Relaxed crystal structures

SrPd3In2 (P6/mmm), relaxed in r2SCAN+rVV10:
{"group": "P6/mmm", "cell": {"a": 5.826, "c": 4.247}, "sites": [["Sr", "1a", 0, 0, 0], ["Pd", "3g", 0.5, 0, 0.5], ["In", "2c", "1/3", "2/3", 0]]}

SrRh3Zn2 (P6/mmm), relaxed in r2SCAN+rVV10:
{"group": "P6/mmm", "cell": {"a": 5.477, "c": 3.964}, "sites": [["Sr", "1a", 0, 0, 0], ["Rh", "3g", 0.5, 0, 0.5], ["Zn", "2c", "1/3", "2/3", 0]]}

BaPd3Cu2 (P6/mmm), relaxed in r2SCAN+rVV10:
{"group": "P6/mmm", "cell": {"a": 5.539, "c": 4.029}, "sites": [["Ba", "1a", 0, 0, 0], ["Pd", "3g", 0.5, 0, 0.5], ["Cu", "2c", "1/3", "2/3", 0]]}

SrPd3Cu2 (P6/mmm), relaxed in r2SCAN+rVV10:
{"group": "P6/mmm", "cell": {"a": 5.42, "c": 4.05}, "sites": [["Sr", "1a", 0, 0, 0], ["Pd", "3g", 0.5, 0, 0.5], ["Cu", "2c", "1/3", "2/3", 0]]}

LaIr3Ge2 (P6/mmm), relaxed in r2SCAN+rVV10:
{"group": "P6/mmm", "cell": {"a": 5.663, "c": 3.787}, "sites": [["La", "1a", 0, 0, 0], ["Ir", "3g", 0.5, 0, 0.5], ["Ge", "2c", "1/3", "2/3", 0]]}

ThRu3Si2 (P6/mmm), relaxed in r2SCAN+rVV10:
{"group": "P6/mmm", "cell": {"a": 5.616, "c": 3.568}, "sites": [["Th", "1a", 0, 0, 0], ["Ru", "3g", 0.5, 0, 0.5], ["Si", "2c", "1/3", "2/3", 0]]}

ThRu3Si2 (P6/mmm), relaxed in PBEsol:
{"group": "P6/mmm", "cell": {"a": 5.563, "c": 3.6}, "sites": [["Th", "1a", 0, 0, 0], ["Ru", "3g", 0.5, 0, 0.5], ["Si", "2c", "1/3", "2/3", 0]]}

SrRh3Ge2 (P6/mmm), relaxed in r2SCAN+rVV10:
{"group": "P6/mmm", "cell": {"a": 5.71, "c": 3.699}, "sites": [["Sr", "1a", 0, 0, 0], ["Rh", "3g", 0.5, 0, 0.5], ["Ge", "2c", "1/3", "2/3", 0]]}

LaRh3Ge2 (P6/mmm), relaxed in r2SCAN+rVV10:
{"group": "P6/mmm", "cell": {"a": 5.655, "c": 3.752}, "sites": [["La", "1a", 0, 0, 0], ["Rh", "3g", 0.5, 0, 0.5], ["Ge", "2c", "1/3", "2/3", 0]]}

BaPd3Cu2 (P6/mmm), relaxed in PBEsol:
{"group": "P6/mmm", "cell": {"a": 5.489, "c": 4.047}, "sites": [["Ba", "1a", 0, 0, 0], ["Pd", "3g", 0.5, 0, 0.5], ["Cu", "2c", "1/3", "2/3", 0]]}
